Relaxed crystal structures

Tl4Ti3O8 (P-3m1), relaxed in r2SCAN:
{"group": "P-3m1", "cell": {"a": 5.994, "c": 9.096}, "sites": [["Ti", "3e", 0.5, 0, 0], ["O", "2d", "1/3", "2/3", 0.1122], ["O", "6i", 0.8177, 0.1823, 0.1152], ["Tl", "2c", 0, 0, 0.2746], ["Tl", "2d", "2/3", "1/3", 0.3316]]}

Cu3Ti4TaO12 (P63/mcm), relaxed in r2SCAN:
{"group": "P6_3/mcm", "cell": {"a": 5.085, "c": 20.244}, "sites": [["Ta", "2b", 0, 0, 0], ["Ti", "8h", "1/3", "2/3", 0.1087], ["O", "12k", 0.3252, 0, 0.0558], ["O", "12k", 0.6199, 0, 0.1604], ["Cu", "6g", 0.6521, 0, 0.25]]}

La2HgTiO6 (P21/c), relaxed in r2SCAN:
{"group": "P2_1/n", "cell": {"a": 5.669, "b": 6.009, "c": 8.123, "beta": 90.54}, "sites": [["La", "4e", 0.9836, 0.0604, 0.2533], ["Ti", "2c", 0, 0.5, 0], ["Hg", "2b", 0.5, 0, 0], ["O", "4e", 0.1164, 0.4465, 0.2262], ["O", "4e", 0.7153, 0.3298, 0.0502], ["O", "4e", 0.1649, 0.2246, 0.93]]}

Ba2ThTiO6 (R-3), relaxed in r2SCAN:
{"group": "R-3", "cell": {"a": 6.034, "c": 14.675}, "sites": [["Ti", "3a", 0, 0, 0], ["Th", "3b", 0, 0, 0.5], ["Ba", "6c", 0, 0, 0.2491], ["O", "18f", 0.191, 0.3079, 0.0778]]}

Ra2HfTiO6 (Fm-3m), relaxed in r2SCAN:
{"group": "Fm-3m", "cell": {"a": 8.261}, "sites": [["Ra", "8c", 0.25, 0.25, 0.25], ["Hf", "4a", 0, 0, 0], ["Ti", "4b", 0.5, 0.5, 0.5], ["O", "24e", 0.2562, 0, 0]]}
